Relaxed point defects in NaNdS2 (R-3m)

Each is one defect in a periodic cell, named by the atoms that it adds and removes. Nearby atoms may have rearranged, and its site needn't be the most stable one. Unless it was free, the lattice is the bulk crystal's, which may come from another functional.

One Na vacancy (Na11Nd12S24, charge -1), loosely relaxed in r2SCAN:
47
Lattice="-8.2459 2.3804 -6.6469 -2.0615 -8.3313 -6.6469 -10.3073 1.1902 6.6469" pbc="T T T"
Nd -10.298 -3.588 -10.025
S -10.305 -5.956 -8.426
S -6.182 -5.958 -8.398
S -12.357 -2.376 -8.416
S -8.246 -2.375 -8.408
Na -12.357 -4.76 -6.654
Na -8.252 -4.764 -6.654
Na -10.282 -1.177 -6.651
Na -16.501 -4.775 -6.643
S -8.255 -7.124 -4.892
S -4.166 -7.11 -4.861
S -14.426 -3.579 -4.889
S -10.301 -3.59 -4.886
S -6.194 -3.577 -4.895
S -18.506 -3.542 -4.867
S -8.236 -0.055 -4.861
S -12.355 0.006 -4.938
Nd -10.288 1.197 -3.388
Nd -6.19 1.206 -3.38
Nd -14.414 -5.975 -3.281
Nd -10.317 -5.963 -3.266
Nd -6.187 -5.953 -3.312
Nd -16.488 -2.385 -3.315
Nd -12.356 -2.362 -3.347
Nd -8.249 -2.384 -3.31
Nd -4.109 -2.377 -3.343
Nd -14.41 1.192 -3.347
S -12.369 -4.697 -1.806
S -14.411 -1.182 -1.762
S -10.306 -1.171 -1.763
S -6.17 -1.184 -1.772
S -2.1 -1.215 -1.784
S -16.435 2.345 -1.801
S -12.35 2.372 -1.766
S -8.248 -4.766 -1.728
Na -14.407 -3.601 -0.012
Na -10.326 -3.584 0
Na -6.181 -3.568 -0.003
Na -16.502 0.033 -0.005
Na -12.352 0.002 -0.002
Na -8.249 0 0.003
Na -4.095 0.016 -0.007
S -12.352 -2.379 1.738
S -14.424 1.196 1.738
S -8.253 -2.38 1.764
S -10.294 1.195 1.761
Nd -10.314 -1.162 3.371

One Nd vacancy (Na12Nd11S24, charge -3), loosely relaxed in r2SCAN:
47
Lattice="-8.2459 2.3804 -6.6469 -2.0615 -8.3313 -6.6469 -10.3073 1.1902 6.6469" pbc="T T T"
Nd -10.312 -3.56 -9.974
S -10.313 -5.96 -8.407
S -6.197 -5.949 -8.435
S -12.347 -2.383 -8.432
S -8.24 -2.4 -8.437
Na -4.141 -4.763 -6.667
Na -16.554 -4.723 -6.744
Na -6.193 -1.213 -6.662
Na -8.321 -4.807 -6.558
Na -10.293 -1.178 -6.636
Na -12.278 -4.808 -6.547
S -8.093 -7.215 -4.983
S -10.293 -3.404 -4.983
S -4.103 -7.155 -4.867
S -18.546 -3.569 -4.898
S -14.429 -3.581 -4.909
S -6.176 -3.575 -4.906
S -12.38 -0.016 -4.87
S -8.246 0.016 -4.866
Nd -14.313 -5.956 -3.336
Nd -6.3 -5.966 -3.318
Nd -12.307 -2.483 -3.329
Nd -8.308 -2.483 -3.32
Nd -16.473 -2.379 -3.321
Nd -4.117 -2.383 -3.329
Nd -10.33 1.175 -3.335
Nd -6.173 1.174 -3.329
Nd -14.478 1.292 -3.327
S -14.418 -1.186 -1.792
S -6.17 -1.177 -1.786
S -12.524 -4.689 -1.675
S -8.083 -4.674 -1.669
S -10.302 -1.196 -1.746
S -2.069 -1.196 -1.74
S -16.502 2.201 -1.673
S -12.364 2.381 -1.739
Na -12.284 -7.098 -0.1
Na -10.316 -3.669 -0.11
Na -6.156 -3.555 -0.009
Na -12.403 -0.028 -0.002
Na -4.108 -0.004 0.016
Na -8.248 0.09 0.101
S -8.249 -2.379 1.745
S -10.469 1.093 1.655
S -12.378 -2.406 1.773
S -14.451 1.185 1.773
Nd -10.253 -1.091 3.313

One Nd vacancy (Na12Nd11S24, charge -2, atomic moments summing to 0.6 μB), relaxed in r2SCAN:
47
Lattice="-8.2459 2.3804 -6.6469 -2.0615 -8.3313 -6.6469 -10.3073 1.1902 6.6469" pbc="T T T"
Nd -10.31 -3.568 -9.973
S -10.309 -5.958 -8.401
S -6.197 -5.945 -8.428
S -12.339 -2.382 -8.417
S -8.245 -2.401 -8.424
Na -4.153 -4.765 -6.661
Na -16.567 -4.727 -6.747
Na -6.198 -1.222 -6.664
Na -12.284 -4.805 -6.55
Na -10.29 -1.164 -6.639
Na -8.322 -4.813 -6.549
S -8.092 -7.221 -4.961
S -10.295 -3.409 -4.964
S -4.108 -7.153 -4.872
S -18.548 -3.572 -4.897
S -14.433 -3.571 -4.914
S -6.182 -3.574 -4.903
S -12.372 -0.006 -4.875
S -8.244 0.008 -4.877
Nd -14.347 -5.949 -3.349
Nd -6.264 -5.948 -3.307
Nd -12.332 -2.453 -3.329
Nd -8.279 -2.458 -3.307
Nd -16.482 -2.377 -3.33
Nd -4.128 -2.387 -3.327
Nd -14.473 1.249 -3.328
Nd -10.312 1.18 -3.325
Nd -6.179 1.177 -3.328
S -14.423 -1.193 -1.779
S -6.167 -1.171 -1.77
S -2.058 -1.195 -1.762
S -12.517 -4.688 -1.69
S -8.106 -4.685 -1.678
S -10.305 -1.198 -1.748
S -16.502 2.212 -1.69
S -12.369 2.376 -1.749
Na -12.285 -7.095 -0.103
Na -10.317 -3.668 -0.101
Na -6.15 -3.554 -0.014
Na -12.399 -0.027 0.002
Na -4.086 -0.004 0.006
Na -8.242 0.088 0.101
S -8.242 -2.387 1.733
S -10.449 1.104 1.674
S -12.385 -2.403 1.766
S -14.453 1.18 1.763
Nd -10.259 -1.128 3.296

One interstitial S atom (Na12Nd12S25, charge -2), loosely relaxed in r2SCAN:
49
Lattice="-8.2459 2.3804 -6.6469 -2.0615 -8.3313 -6.6469 -10.3073 1.1902 6.6469" pbc="T T T"
Nd -10.309 -3.62 -9.774
S -6.153 -5.934 -8.371
S -8.213 -2.363 -8.369
S -10.431 -6.023 -8.257
S -12.37 -2.331 -8.347
Na -4.117 -4.855 -6.648
Na -16.559 -4.777 -6.601
Na -8.239 -4.76 -6.568
Na -12.35 -4.735 -6.593
Na -10.289 -1.14 -6.631
Na -6.261 -1.136 -6.648
Na -8.265 2.373 -6.588
S -14.448 -3.587 -4.922
S -6.176 -3.566 -4.902
S -12.395 -0.013 -4.86
S -4.137 -7.188 -4.816
S -8.17 -7.108 -4.847
S -18.59 -3.593 -4.79
S -10.238 -3.524 -4.846
S -8.294 0.012 -4.818
Nd -14.428 -6.065 -3.455
Nd -4.005 -2.311 -3.48
Nd -12.373 -2.441 -3.374
Nd -14.487 1.217 -3.371
Nd -6.135 -5.909 -3.29
Nd -16.526 -2.4 -3.331
Nd -8.183 -2.357 -3.29
Nd -10.314 1.184 -3.316
Nd -10.221 -5.902 -3.147
Nd -6.227 1.212 -3.128
S -12.39 -4.765 -1.755
S -10.3 -1.253 -1.78
S -14.467 -1.212 -1.829
S -16.507 2.364 -1.753
S -12.416 2.415 -1.78
S -8.13 -4.693 -1.665
S -6.142 -1.215 -1.7
S -2.041 -1.18 -1.582
Na -12.404 -0.023 -0.677
Na -10.356 -3.624 0.048
Na -6.135 -3.539 -0.006
Na -4.068 -0.01 0.017
Na -8.214 -0.001 0.053
S -8.27 -2.387 1.726
S -12.416 -2.879 1.772
S -12.34 0.018 1.758
S -14.887 1.4 1.77
S -9.848 1.453 1.784
Nd -10.406 -1.129 3.191

One interstitial S atom (Na12Nd12S25, charge -1, atomic moments summing to 0.6 μB), loosely relaxed in r2SCAN:
49
Lattice="-8.2459 2.3804 -6.6469 -2.0615 -8.3313 -6.6469 -10.3073 1.1902 6.6469" pbc="T T T"
Nd -10.323 -3.623 -9.83
S -6.185 -5.938 -8.371
S -8.235 -2.388 -8.373
S -12.37 -2.33 -8.365
S -10.415 -6.012 -8.29
Na -16.528 -4.81 -6.591
Na -8.242 -4.762 -6.576
Na -4.138 -4.824 -6.639
Na -12.371 -4.723 -6.625
Na -10.304 -1.168 -6.626
Na -6.249 -1.174 -6.64
Na -8.267 2.369 -6.582
S -14.452 -3.609 -4.905
S -6.161 -3.559 -4.881
S -12.4 -0.018 -4.872
S -4.144 -7.173 -4.838
S -8.213 -7.103 -4.84
S -18.607 -3.602 -4.835
S -10.256 -3.563 -4.842
S -8.285 -0.001 -4.837
Nd -16.549 -2.413 -3.352
Nd -12.374 -2.433 -3.38
Nd -3.987 -2.302 -3.445
Nd -14.479 1.21 -3.378
Nd -14.434 -5.997 -3.335
Nd -6.145 -5.915 -3.295
Nd -8.192 -2.365 -3.297
Nd -10.322 1.182 -3.33
Nd -6.237 1.202 -3.182
Nd -10.213 -5.897 -3.123
S -14.502 -1.233 -1.851
S -10.311 -1.237 -1.787
S -12.413 2.397 -1.783
S -12.385 -4.748 -1.724
S -8.156 -4.71 -1.658
S -6.141 -1.217 -1.717
S -16.491 2.359 -1.725
S -2.055 -1.186 -1.589
Na -12.483 -0.071 -0.695
Na -6.148 -3.55 -0.004
Na -8.212 -0.018 0.021
Na -4.102 -0.01 0.023
Na -10.365 -3.577 0.055
S -8.289 -2.379 1.741
S -12.023 0.208 1.701
S -12.444 -2.741 1.79
S -14.783 1.304 1.79
S -9.907 1.42 1.797
Nd -10.352 -1.168 3.306

One interstitial Nd atom (Na12Nd13S24, charge +3), relaxed in r2SCAN:
49
Lattice="-8.2459 2.3804 -6.6469 -2.0615 -8.3313 -6.6469 -10.3073 1.1902 6.6469" pbc="T T T"
Nd -10.284 -3.561 -9.849
S -10.315 -5.953 -8.36
S -6.205 -5.928 -8.273
S -12.366 -2.431 -8.272
S -8.235 -2.41 -8.273
Na -12.352 -4.793 -6.61
Na -20.527 -4.715 -6.569
Na -16.513 -4.716 -6.563
Na -8.209 -4.739 -6.544
Na -4.166 -4.729 -6.536
Na -14.481 -1.221 -6.546
Na -10.299 -1.231 -6.547
Na -6.181 -1.244 -6.536
S -4.091 -7.059 -4.85
S -12.387 -0.012 -4.9
S -8.157 -0.015 -4.851
S -8.268 -7.079 -4.842
S -14.487 -3.667 -4.798
S -18.546 -3.567 -4.775
S -10.265 -3.62 -4.841
S -6.157 -3.555 -4.726
Nd -12.379 -2.61 -3.455
Nd -14.634 1.296 -3.457
Nd -10.107 1.303 -3.493
Nd -10.272 -5.93 -3.2
Nd -6.171 -5.937 -3.226
Nd -16.507 -2.388 -3.23
Nd -8.227 -2.375 -3.225
Nd -6.169 1.205 -3.2
Nd -14.447 -5.947 -3.038
Nd -4.175 -2.413 -3.028
Na -12.363 0.006 -2.411
S -8.241 -4.759 -1.672
S -12.339 -4.742 -1.664
S -16.462 2.394 -1.666
S -14.407 -1.176 -1.609
S -10.329 -1.177 -1.618
S -6.225 -1.165 -1.625
S -2.065 -1.192 -1.553
S -12.367 2.357 -1.616
Na -8.264 0.028 0.033
Na -10.276 -3.608 0.083
Na -4.155 0.026 0.102
Nd -12.369 0.002 0.372
S -8.357 -2.38 1.847
S -12.383 -2.297 1.885
S -14.366 1.138 1.889
S -10.376 1.149 1.88
Nd -10.316 -1.21 3.607

S in place of one Na atom (Na11Nd12S25, charge +1), loosely relaxed in r2SCAN:
48
Lattice="-8.2459 2.3804 -6.6469 -2.0615 -8.3313 -6.6469 -10.3073 1.1902 6.6469" pbc="T T T"
Nd -10.189 -3.566 -9.996
S -10.327 -5.944 -8.464
S -12.354 -2.45 -8.516
S -6.22 -5.946 -8.361
S -8.244 -2.397 -8.405
S -3.251 -7.995 -7.058
Na -12.377 -4.802 -6.652
Na -8.286 -4.782 -6.662
Na -14.41 -1.212 -6.654
Na -16.487 -4.79 -6.613
Na -10.262 -1.355 -6.58
S -4.121 -7.335 -5.223
S -12.352 0.012 -4.952
S -8.281 -7.123 -4.897
S -10.294 -3.617 -4.904
S -6.165 -3.587 -4.907
S -18.497 -3.545 -4.885
S -8.236 -0.086 -4.869
S -14.42 -3.623 -4.843
Nd -4.208 -2.417 -3.373
Nd -12.353 -2.347 -3.391
Nd -6.196 1.198 -3.397
Nd -10.326 -5.96 -3.269
Nd -6.283 -5.94 -3.313
Nd -16.465 -2.399 -3.31
Nd -8.263 -2.402 -3.321
Nd -10.269 1.079 -3.324
Nd -14.396 1.187 -3.332
Nd -14.412 -5.899 -3.152
S -12.236 -4.566 -1.779
S -14.394 -1.164 -1.765
S -10.292 -1.196 -1.753
S -6.193 -1.207 -1.777
S -16.432 2.345 -1.773
S -12.296 2.393 -1.838
S -8.19 -4.8 -1.743
S -2.08 -1.294 -1.438
Na -14.398 -3.443 -0.07
Na -10.271 -3.574 0.018
Na -12.351 0.026 0.037
Na -8.274 0.012 -0.007
Na -4.423 0.003 -0.011
Na -16.481 0.053 -0.004
S -8.23 -2.384 1.755
S -12.349 -2.334 1.824
S -14.351 1.193 1.835
S -10.349 1.186 1.866
Nd -10.191 -1.211 3.329

S in place of one Na atom (Na11Nd12S25, charge +3), relaxed in r2SCAN:
48
Lattice="-8.2459 2.3804 -6.6469 -2.0615 -8.3313 -6.6469 -10.3073 1.1902 6.6469" pbc="T T T"
Nd -10.19 -3.518 -9.936
S -10.32 -5.94 -8.452
S -12.37 -2.398 -8.491
S -6.173 -5.989 -8.436
S -8.231 -2.359 -8.382
S -2.593 -8.03 -6.852
Na -12.354 -4.776 -6.679
Na -8.283 -4.808 -6.68
Na -4.247 -4.628 -6.693
Na -16.583 -4.76 -6.634
Na -10.274 -1.297 -6.584
S -3.837 -7.305 -5.329
S -8.226 -7.132 -4.882
S -14.408 -3.569 -4.887
S -6.247 -3.642 -4.907
S -18.539 -3.537 -4.879
S -8.279 -0.06 -4.881
S -12.349 0.023 -4.946
S -10.388 -3.632 -4.816
Nd -14.536 -5.921 -3.494
Nd -4.295 -2.479 -3.46
Nd -12.396 -2.222 -3.454
Nd -10.291 -6.042 -3.368
Nd -6.216 1.192 -3.383
Nd -16.487 -2.391 -3.304
Nd -8.315 -2.385 -3.314
Nd -10.265 1.11 -3.286
Nd -14.409 1.196 -3.301
Nd -6.335 -5.909 -3.179
S -14.392 -1.198 -1.766
S -10.358 -1.23 -1.754
S -6.181 -1.22 -1.806
S -16.46 2.363 -1.774
S -12.305 2.397 -1.813
S -8.305 -4.785 -1.72
S -12.485 -5.159 -1.392
S -1.777 -0.903 -1.387
Na -4.337 0.027 -0.059
Na -6.201 -3.535 -0.025
Na -12.358 -0.018 0.007
Na -8.243 -0.013 -0.021
Na -16.538 0.052 -0.024
Na -10.245 -3.556 0.109
S -14.43 1.138 1.746
S -8.213 -2.373 1.762
S -12.372 -2.326 1.82
S -10.335 1.185 1.784
Nd -10.202 -1.213 3.288

S in place of one Na atom (Na11Nd12S25, charge -1), relaxed in r2SCAN:
48
Lattice="-8.2459 2.3804 -6.6469 -2.0615 -8.3313 -6.6469 -10.3073 1.1902 6.6469" pbc="T T T"
S -9.673 -5.425 -12.099
Nd -10.329 -3.627 -10.1
S -10.309 -5.964 -8.451
S -12.369 -2.4 -8.465
S -6.252 -5.973 -8.443
S -8.285 -2.417 -8.43
Na -16.369 -4.857 -6.73
Na -12.348 -4.788 -6.673
Na -8.289 -4.799 -6.66
Na -10.329 -1.23 -6.697
Na -6.255 -1.181 -6.65
Na -4.136 -4.853 -6.648
S -18.136 -3.415 -5.04
S -12.397 -0.014 -4.955
S -8.312 -7.137 -4.89
S -4.376 -7.146 -4.894
S -14.444 -3.566 -4.88
S -10.333 -3.634 -4.889
S -6.226 -3.604 -4.908
S -8.356 -0.23 -4.896
Nd -6.28 1.226 -3.532
Nd -12.354 -2.382 -3.369
Nd -4.151 -2.384 -3.38
Nd -14.426 1.205 -3.363
Nd -10.308 1.186 -3.436
Nd -14.457 -5.969 -3.292
Nd -10.36 -5.987 -3.256
Nd -6.23 -5.958 -3.3
Nd -8.265 -2.428 -3.298
Nd -16.398 -2.328 -3.176
S -12.415 -4.698 -1.817
S -10.326 -1.168 -1.774
S -6.204 -1.153 -1.835
S -2.133 -1.231 -1.822
S -16.456 2.314 -1.795
S -12.346 2.339 -1.772
S -8.296 -4.797 -1.708
S -14.389 -1.168 -1.72
Na -10.322 -3.461 -0.06
Na -4.171 0.002 -0.065
Na -6.218 -3.581 -0.001
Na -12.346 0.002 -0.014
Na -8.256 0.024 -0.026
S -12.367 -2.402 1.713
S -14.451 1.189 1.695
S -8.248 -2.39 1.774
S -10.337 1.176 1.766
Nd -10.325 -1.189 3.362

S in place of one Na atom (Na11Nd12S25, charge -3), loosely relaxed in r2SCAN:
48
Lattice="-8.2459 2.3804 -6.6469 -2.0615 -8.3313 -6.6469 -10.3073 1.1902 6.6469" pbc="T T T"
S -10.294 -5.942 -11.97
Nd -10.303 -3.746 -10.342
S -6.244 -5.974 -8.46
S -12.32 -2.394 -8.45
S -8.294 -2.419 -8.463
S -10.301 -5.952 -8.446
Na -12.297 -4.794 -6.699
Na -8.289 -4.788 -6.654
Na -4.176 -4.78 -6.67
Na -10.302 -1.287 -6.734
Na -6.223 -1.232 -6.669
Na -16.434 -4.792 -6.642
Na -14.436 -1.192 -6.618
S -12.385 -0.007 -5
S -4.597 -6.907 -4.934
S -14.353 -3.566 -4.875
S -18.091 -3.301 -4.938
S -8.278 -0.524 -4.938
S -8.335 -7.097 -4.841
S -10.312 -3.675 -4.835
S -6.228 -3.597 -4.837
Nd -10.155 1.277 -3.722
Nd -6.331 1.283 -3.697
Nd -4.146 -2.394 -3.369
Nd -14.454 -5.952 -3.288
Nd -12.307 -2.346 -3.349
Nd -14.372 1.231 -3.346
Nd -10.373 -5.999 -3.204
Nd -6.24 -5.927 -3.168
Nd -8.25 -2.439 -3.166
Nd -16.417 -2.343 -3.188
S -12.425 -4.669 -1.785
S -2.122 -1.228 -1.83
S -10.299 -1.102 -1.791
S -6.169 -1.143 -1.799
S -16.44 2.28 -1.779
S -12.288 2.347 -1.79
S -14.312 -1.122 -1.719
S -8.351 -4.823 -1.616
Na -12.288 0.048 -0.055
Na -8.241 0.072 -0.053
Na -4.202 0.053 -0.085
Na -10.316 -3.513 -0.004
S -12.362 -2.359 1.68
S -14.409 1.184 1.68
S -8.202 -2.322 1.776
S -10.326 1.183 1.787
Nd -10.315 -1.205 3.356

S in place of one Na atom (Na11Nd12S25, charge +2, atomic moments summing to 0.7 μB), relaxed in r2SCAN:
48
Lattice="-8.2459 2.3804 -6.6469 -2.0615 -8.3313 -6.6469 -10.3073 1.1902 6.6469" pbc="T T T"
Nd -10.195 -3.541 -9.939
S -12.374 -2.421 -8.5
S -6.173 -5.962 -8.412
S -10.323 -5.947 -8.448
S -8.241 -2.356 -8.397
Na -12.355 -4.771 -6.684
Na -8.279 -4.798 -6.663
Na -16.572 -4.778 -6.632
Na -10.292 -1.308 -6.574
S -3.942 -7.351 -5.276
S -8.247 -7.121 -4.887
S -18.542 -3.552 -4.872
S -10.321 -3.601 -4.888
S -6.21 -3.637 -4.912
S -14.445 -3.547 -4.934
S -8.249 -0.091 -4.857
S -12.339 0.017 -4.93
Nd -14.44 -5.84 -3.409
Nd -4.273 -2.476 -3.444
Nd -12.386 -2.35 -3.374
Nd -6.189 1.195 -3.357
Nd -10.356 -5.969 -3.316
Nd -16.479 -2.377 -3.315
Nd -8.297 -2.413 -3.306
Nd -10.284 1.075 -3.269
Nd -14.409 1.186 -3.334
Nd -6.343 -5.926 -3.214
S -12.386 -4.698 -1.787
S -14.414 -1.164 -1.768
S -6.178 -1.227 -1.796
S -16.465 2.367 -1.78
S -12.316 2.388 -1.813
S -8.268 -4.79 -1.721
S -10.319 -1.222 -1.741
S -1.868 -0.964 -1.368
Na -14.428 -3.455 -0.111
Na -10.33 -3.592 0.028
Na -6.177 -3.551 -0.001
Na -12.37 -0.009 0.026
Na -8.246 -0.005 -0.007
Na -4.373 0.006 -0.031
Na -16.503 0.054 -0.029
S -0.693 0.053 -0.025
S -8.238 -2.375 1.747
S -12.365 -2.339 1.83
S -14.396 1.15 1.801
S -10.337 1.178 1.778
Nd -10.195 -1.196 3.289

S in place of one Na atom (Na11Nd12S25, charge -2, atomic moments summing to 0.7 μB), loosely relaxed in r2SCAN:
48
Lattice="-8.2459 2.3804 -6.6469 -2.0615 -8.3313 -6.6469 -10.3073 1.1902 6.6469" pbc="T T T"
S -9.991 -5.766 -12.017
Nd -10.314 -3.683 -10.23
S -6.252 -5.971 -8.452
S -12.342 -2.404 -8.457
S -8.297 -2.431 -8.452
S -10.307 -5.952 -8.431
Na -16.427 -4.814 -6.666
Na -12.327 -4.804 -6.684
Na -4.165 -4.793 -6.662
Na -10.322 -1.276 -6.732
Na -6.233 -1.212 -6.665
Na -8.294 -4.792 -6.65
Na -14.436 -1.192 -6.628
S -12.37 -0.002 -4.977
S -8.323 -7.112 -4.861
S -4.509 -7.001 -4.934
S -10.319 -3.653 -4.863
S -14.397 -3.565 -4.883
S -6.229 -3.596 -4.868
S -18.172 -3.353 -4.949
S -8.316 -0.405 -4.933
Nd -6.286 1.24 -3.584
Nd -10.166 1.27 -3.635
Nd -12.327 -2.367 -3.356
Nd -4.144 -2.394 -3.369
Nd -14.397 1.217 -3.356
Nd -14.446 -5.947 -3.284
Nd -10.369 -5.986 -3.223
Nd -6.244 -5.937 -3.226
Nd -8.264 -2.44 -3.227
Nd -16.418 -2.339 -3.208
S -12.418 -4.683 -1.786
S -6.19 -1.157 -1.811
S -2.118 -1.224 -1.825
S -10.307 -1.106 -1.805
S -16.447 2.299 -1.786
S -12.295 2.338 -1.808
S -14.35 -1.145 -1.732
S -8.326 -4.808 -1.649
Na -4.205 0.029 -0.083
Na -10.325 -3.5 -0.021
Na -12.306 0.038 -0.047
Na -8.258 0.056 -0.038
S -12.365 -2.372 1.695
S -14.422 1.187 1.696
S -8.226 -2.356 1.763
S -10.331 1.175 1.792
Nd -10.311 -1.207 3.362

S in place of one Nd atom (Na12Nd11S25, charge +1), loosely relaxed in r2SCAN:
48
Lattice="-8.2459 2.3804 -6.6469 -2.0615 -8.3313 -6.6469 -10.3073 1.1902 6.6469" pbc="T T T"
Nd -10.338 -3.597 -9.984
S -6.148 -5.96 -8.423
S -10.307 -5.948 -8.409
S -12.367 -2.38 -8.433
S -8.237 -2.339 -8.421
Na -16.461 -4.627 -6.663
Na -12.288 -4.636 -6.655
Na -4.327 -4.698 -6.55
Na -10.314 -1.196 -6.642
Na -8.371 -4.829 -6.512
Na -6.242 -1.396 -6.545
Na -8.347 2.328 -6.539
S -8.197 -7.198 -4.931
S -4.137 -7.128 -4.893
S -18.567 -3.577 -4.897
S -14.419 -3.6 -4.871
S -6.226 -3.591 -4.868
S -10.337 -3.489 -4.931
S -12.375 0.002 -4.891
S -8.248 -0.013 -4.893
Nd -14.557 -5.969 -3.367
Nd -12.306 -2.375 -3.427
Nd -14.396 1.253 -3.425
Nd -6.311 -5.967 -3.286
Nd -8.323 -2.476 -3.287
Nd -16.494 -2.376 -3.348
Nd -4.179 -2.404 -3.304
Nd -10.307 1.194 -3.309
Nd -6.225 1.176 -3.34
S -10.744 -6.202 -3.14
S -12.078 -5.067 -1.937
S -14.448 -1.196 -1.803
S -6.19 -1.184 -1.784
S -2.055 -1.182 -1.815
S -8.226 -4.743 -1.693
S -10.354 -1.186 -1.721
S -12.389 2.341 -1.719
Na -12.544 -0.1 -0.154
Na -10.18 -3.6 -0.011
Na -6.196 -3.571 -0.044
Na -8.101 0.014 -0.011
Na -4.144 0.012 0.002
S -12.383 -2.37 1.705
S -14.431 1.18 1.7
S -8.267 -2.347 1.777
S -9.987 1.379 1.975
Nd -10.389 -1.285 3.284
S -8.371 0.414 4.713

S in place of one Nd atom (Na12Nd11S25, charge -1), loosely relaxed in r2SCAN:
48
Lattice="-8.2459 2.3804 -6.6469 -2.0615 -8.3313 -6.6469 -10.3073 1.1902 6.6469" pbc="T T T"
Nd -10.301 -3.523 -10.004
S -10.299 -5.926 -8.418
S -6.206 -5.916 -8.432
S -12.335 -2.354 -8.436
S -8.244 -2.339 -8.443
Na -16.568 -4.685 -6.755
Na -12.276 -4.587 -6.693
Na -4.284 -4.731 -6.555
Na -6.218 -1.354 -6.595
Na -10.276 -1.165 -6.648
Na -8.175 2.275 -6.63
Na -8.368 -4.851 -6.504
S -10.284 -3.402 -5.006
S -8.131 -7.242 -4.906
S -4.102 -7.122 -4.895
S -14.451 -3.57 -4.911
S -6.198 -3.59 -4.877
S -18.549 -3.54 -4.919
S -12.365 0.025 -4.888
S -8.265 0.001 -4.854
Nd -12.294 -2.37 -3.49
Nd -14.609 -5.934 -3.38
Nd -6.237 1.193 -3.355
S -11.373 -6.475 -3.285
Nd -6.31 -5.959 -3.28
Nd -8.321 -2.485 -3.295
Nd -4.138 -2.394 -3.317
Nd -16.495 -2.322 -3.348
Nd -10.311 1.217 -3.317
Nd -14.448 1.262 -3.255
S -12.253 -5.014 -2.026
S -14.354 -1.326 -1.795
S -6.175 -1.15 -1.796
S -2.078 -1.129 -1.774
S -10.348 -1.189 -1.738
S -12.327 2.375 -1.689
S -8.106 -4.668 -1.641
S -16.383 2.033 -1.474
Na -12.499 -0.116 -0.072
Na -10.129 -3.527 0.002
Na -6.161 -3.499 -0.031
Na -8.071 0.042 0.013
Na -4.135 0.017 0.041
S -10.371 1.4 1.588
S -14.468 1.159 1.741
S -12.326 -2.331 1.756
S -8.251 -2.293 1.782
Nd -10.205 -1.048 3.44

S in place of one Nd atom (Na12Nd11S25, charge -3), loosely relaxed in r2SCAN:
48
Lattice="-8.2459 2.3804 -6.6469 -2.0615 -8.3313 -6.6469 -10.3073 1.1902 6.6469" pbc="T T T"
Nd -10.273 -3.55 -9.972
S -10.257 -5.928 -8.397
S -6.132 -5.939 -8.448
S -12.306 -2.362 -8.416
S -8.199 -2.384 -8.428
Na -16.515 -4.733 -6.72
Na -4.204 -4.736 -6.615
Na -12.256 -4.605 -6.638
Na -6.189 -1.275 -6.596
Na -10.253 -1.144 -6.607
Na -8.308 -4.792 -6.522
S -8.028 -7.193 -4.985
S -10.27 -3.376 -4.963
S -18.509 -3.55 -4.895
S -14.367 -3.555 -4.898
S -6.157 -3.56 -4.869
S -4.077 -7.133 -4.833
S -12.355 0.024 -4.833
S -8.222 0.022 -4.826
Nd -14.181 -5.927 -3.31
Nd -6.271 -5.946 -3.289
Nd -8.282 -2.464 -3.286
Nd -16.438 -2.372 -3.338
Nd -12.289 -2.449 -3.299
Nd -4.094 -2.353 -3.292
Nd -10.296 1.199 -3.301
Nd -6.126 1.194 -3.331
Nd -14.49 1.33 -3.299
S -14.428 -1.171 -1.807
S -6.14 -1.144 -1.759
S -10.282 -1.175 -1.727
S -2.036 -1.181 -1.733
S -12.353 2.388 -1.73
S -8.053 -4.658 -1.636
S -12.551 -4.535 -1.524
S -16.417 2.109 -1.493
Na -12.214 -7.06 -0.113
Na -10.276 -3.631 -0.095
Na -12.598 -0.174 -0.058
Na -6.112 -3.519 0.007
Na -4.044 0.023 0.032
Na -8.125 0.099 0.057
S -10.642 1.191 1.192
S -8.224 -2.339 1.736
S -12.359 -2.368 1.805
S -14.387 1.191 1.815
S -9.424 1.468 2.874
Nd -10.211 -1.096 3.329

S in place of one Nd atom (Na12Nd11S25, charge -5), loosely relaxed in r2SCAN:
48
Lattice="-8.2459 2.3804 -6.6469 -2.0615 -8.3313 -6.6469 -10.3073 1.1902 6.6469" pbc="T T T"
Nd -10.272 -3.488 -9.938
S -6.203 -5.893 -8.466
S -10.337 -5.911 -8.352
S -8.225 -2.382 -8.414
S -12.302 -2.325 -8.379
Na -16.654 -4.72 -6.787
Na -4.145 -4.77 -6.662
Na -10.216 -1.127 -6.628
Na -12.291 -4.803 -6.489
Na -8.333 -4.799 -6.501
Na -6.237 -1.462 -6.531
S -7.544 -7.132 -5.24
S -10.278 -3.348 -4.97
S -18.55 -3.547 -4.874
S -14.429 -3.514 -4.926
S -12.377 0.037 -4.857
S -3.968 -7.148 -4.828
S -6.146 -3.538 -4.835
S -8.293 0.024 -4.757
Nd -14.367 -5.894 -3.375
Nd -14.653 1.576 -3.392
Nd -6.223 -5.932 -3.304
Nd -8.315 -2.456 -3.258
Nd -12.336 -2.425 -3.341
Nd -16.483 -2.292 -3.327
Nd -4.058 -2.34 -3.291
Nd -10.382 1.213 -3.282
Nd -6.203 1.204 -3.271
S -14.444 -1.175 -1.837
S -12.426 2.45 -1.757
S -8.068 -4.655 -1.65
S -12.527 -4.648 -1.686
S -10.337 -1.182 -1.724
S -6.16 -1.166 -1.748
S -1.987 -1.14 -1.744
S -16.501 1.883 -1.227
Na -12.211 -7.087 -0.092
Na -10.321 -3.617 -0.074
Na -12.689 -0.082 -0.115
Na -3.832 -0.093 -0.062
Na -6.153 -3.5 0.03
Na -8.253 0.254 0.178
S -10.987 1.134 1.385
S -8.269 -2.424 1.689
S -12.386 -2.371 1.783
S -14.554 1.187 1.861
S -8.232 1.091 2.764
Nd -10.067 -0.807 3.268
